Relaxed structures from a DFT study of NH2 adsorbed on hydroxylated wurtzite ZnO(0001), with 5.6 bridging OH per nm²

They can include metastable forms and reference structures, such as a clean host or a free molecule. Learned potentials proposed many of the starting structures, and made any amorphous part.

A slab (H14NO54Zn48, net moment 1 μB), relaxed in r2SCAN+rVV10 with the first 54 atoms held:
117
Lattice="11.174 0 0 -5.587 9.677 0 0 0 29" pbc="T T F"
H 0.863 1.576 5
H 6.45 1.576 5
H 0.863 4.802 5
H 6.45 4.801 5
H 0.863 8.027 5
H 6.45 8.027 5
O 0.86 1.577 5.964
O 6.447 1.577 5.964
O 3.672 3.197 5.997
O 9.259 3.197 5.997
O 0.86 4.803 5.964
O 6.447 4.803 5.964
O -1.915 6.423 5.997
O 3.672 6.423 5.997
O 0.86 8.028 5.964
O 6.447 8.029 5.964
O -1.915 9.648 5.997
O 3.672 9.649 5.997
Zn 4.475 1.585 6.592
Zn 10.062 1.585 6.592
Zn 1.898 3.19 6.626
Zn 7.486 3.19 6.626
Zn -1.112 4.81 6.592
Zn 4.475 4.81 6.592
Zn -3.688 6.416 6.626
Zn 1.899 6.416 6.626
Zn -1.112 8.036 6.592
Zn 4.475 8.036 6.592
Zn -3.688 9.642 6.626
Zn 1.898 9.642 6.626
O 4.606 1.587 8.586
O 10.193 1.587 8.586
O 1.752 3.179 8.559
O 7.339 3.179 8.559
O -0.981 4.812 8.586
O 4.606 4.812 8.586
O 1.752 6.405 8.559
O 7.339 6.405 8.559
O -0.981 8.038 8.586
O 4.606 8.038 8.586
O -3.836 9.63 8.559
O 1.752 9.63 8.559
Zn 3.638 3.2 9.166
Zn 9.225 3.2 9.166
Zn -1.949 6.425 9.166
Zn 3.638 6.425 9.166
Zn -1.949 9.651 9.166
Zn 3.638 9.651 9.166
Zn 0.864 1.565 9.272
Zn 6.451 1.565 9.272
Zn 0.864 4.791 9.272
Zn 6.451 4.79 9.272
Zn 0.864 8.016 9.272
Zn 6.451 8.016 9.272
O 3.599 3.163 11.147
O 9.187 3.211 11.143
O -1.983 6.436 11.124
O -1.979 9.615 11.125
O 6.439 4.804 11.241
O 3.585 6.397 11.167
O 6.411 8.04 11.212
O 3.594 9.669 11.159
O 0.871 1.567 11.251
O 6.485 1.601 11.251
O 0.913 4.785 11.256
O 0.921 8.03 11.257
Zn 4.565 1.549 11.684
Zn 10.137 1.603 11.722
Zn -1.012 4.825 11.657
Zn 4.533 4.779 11.728
Zn -0.995 8.027 11.701
Zn 4.519 8.032 11.715
Zn 7.36 6.445 11.826
Zn 1.805 3.157 11.932
Zn 7.388 3.224 11.92
Zn -3.791 9.608 11.868
Zn 1.789 9.665 11.942
Zn 1.782 6.406 11.966
O 4.566 1.44 13.618
O -1.007 4.897 13.59
O -0.954 7.988 13.643
O 10.12 1.677 13.696
O 4.496 4.7 13.7
O 4.435 8.029 13.669
O 7.34 6.512 13.805
O -3.775 9.536 13.861
O 7.378 0.073 14.009
O 1.819 3.064 14.007
O 7.407 3.334 13.983
O 1.762 6.365 14.071
Zn -1.958 6.452 14.246
Zn -1.894 9.537 14.348
Zn 9.305 0.025 14.359
Zn 0.766 1.426 14.376
Zn 6.345 1.723 14.418
Zn 3.758 3.037 14.406
Zn -1.835 3.319 14.381
Zn 0.755 4.68 14.425
Zn 6.323 4.95 14.37
Zn 3.706 6.363 14.37
Zn 6.229 8.025 14.529
Zn 0.815 8.075 14.496
O 10.951 0.031 15.685
O 5.359 6.35 15.679
O 5.113 2.523 15.887
O -0.522 3.894 15.899
O -1.585 6.346 16.261
O 0.011 8.371 16.32
N -1.074 9.32 16.257
H -1.168 5.455 16.366
H -0.863 7.054 16.39
H 4.887 0.563 16.517
H 5.436 3.171 16.521
H 10.872 0.033 16.644
H -0.226 3.291 16.589
H 5.324 6.339 16.64
H -1.713 9.049 17.003

A slab (H14NO54Zn48, net moment 1 μB), relaxed in r2SCAN+rVV10 with the first 54 atoms held:
117
Lattice="11.174 0 0 -5.587 9.677 0 0 0 29" pbc="T T F"
H 0.863 1.576 5
H 6.45 1.576 5
H 0.863 4.802 5
H 6.45 4.801 5
H 0.863 8.027 5
H 6.45 8.027 5
O 0.86 1.577 5.964
O 6.447 1.577 5.964
O 3.672 3.197 5.997
O 9.259 3.197 5.997
O 0.86 4.803 5.964
O 6.447 4.803 5.964
O -1.915 6.423 5.997
O 3.672 6.423 5.997
O 0.86 8.028 5.964
O 6.447 8.029 5.964
O -1.915 9.648 5.997
O 3.672 9.649 5.997
Zn 4.475 1.585 6.592
Zn 10.062 1.585 6.592
Zn 1.898 3.19 6.626
Zn 7.486 3.19 6.626
Zn -1.112 4.81 6.592
Zn 4.475 4.81 6.592
Zn -3.688 6.416 6.626
Zn 1.899 6.416 6.626
Zn -1.112 8.036 6.592
Zn 4.475 8.036 6.592
Zn -3.688 9.642 6.626
Zn 1.898 9.642 6.626
O 4.606 1.587 8.586
O 10.193 1.587 8.586
O 1.752 3.179 8.559
O 7.339 3.179 8.559
O -0.981 4.812 8.586
O 4.606 4.812 8.586
O 1.752 6.405 8.559
O 7.339 6.405 8.559
O -0.981 8.038 8.586
O 4.606 8.038 8.586
O -3.836 9.63 8.559
O 1.752 9.63 8.559
Zn 3.638 3.2 9.166
Zn 9.225 3.2 9.166
Zn -1.949 6.425 9.166
Zn 3.638 6.425 9.166
Zn -1.949 9.651 9.166
Zn 3.638 9.651 9.166
Zn 0.864 1.565 9.272
Zn 6.451 1.565 9.272
Zn 0.864 4.791 9.272
Zn 6.451 4.79 9.272
Zn 0.864 8.016 9.272
Zn 6.451 8.016 9.272
O 3.591 3.182 11.131
O 9.198 3.175 11.141
O -1.99 6.449 11.144
O 3.567 6.413 11.122
O -2.006 9.647 11.113
O 3.607 9.67 11.13
O 0.904 1.57 11.216
O 6.463 1.571 11.228
O 0.881 4.804 11.224
O 6.484 4.781 11.229
O 0.853 8.034 11.244
O 6.457 7.985 11.209
Zn 4.55 1.566 11.723
Zn 10.189 1.582 11.748
Zn -1.033 4.817 11.675
Zn 4.56 4.804 11.662
Zn 4.549 8.03 11.661
Zn -1.051 8.072 11.771
Zn -3.806 9.615 11.907
Zn 1.796 9.641 11.935
Zn 1.78 3.189 11.96
Zn 7.384 3.17 11.953
Zn 1.766 6.42 11.951
Zn 7.372 6.399 11.958
O 4.524 1.549 13.645
O -1.065 4.842 13.6
O 4.545 4.811 13.586
O 4.488 8.013 13.576
O -0.886 1.58 13.681
O -1.152 8.17 13.709
O -3.881 9.472 13.824
O 1.81 3.26 13.934
O 1.852 9.65 13.915
O 7.444 3.14 13.954
O 7.38 6.345 13.964
O 1.763 6.46 13.955
Zn -1.808 3.184 14.312
Zn 3.718 3.196 14.282
Zn 3.683 6.404 14.291
Zn -1.881 6.459 14.316
Zn 3.758 9.662 14.314
Zn 6.217 7.958 14.527
Zn 3.586 0.067 14.583
Zn 6.291 1.554 14.552
Zn 0.675 4.821 14.557
Zn 6.277 4.756 14.555
Zn 0.667 8.082 14.581
Zn 0.835 1.568 14.797
O -0.297 3.249 15.725
O 5.315 3.222 15.679
O -0.327 6.442 15.694
O 5.24 6.411 15.68
O 5.213 9.549 15.743
O -0.113 9.656 15.747
N 2.469 1.074 15.991
H 3.005 1.76 16.52
H 5.235 3.315 16.632
H -0.466 6.462 16.644
H 5.112 6.515 16.626
H 5.438 0.004 16.707
H 2.117 0.419 16.687
H -0.449 3.344 16.669
H 4.998 9.466 16.676
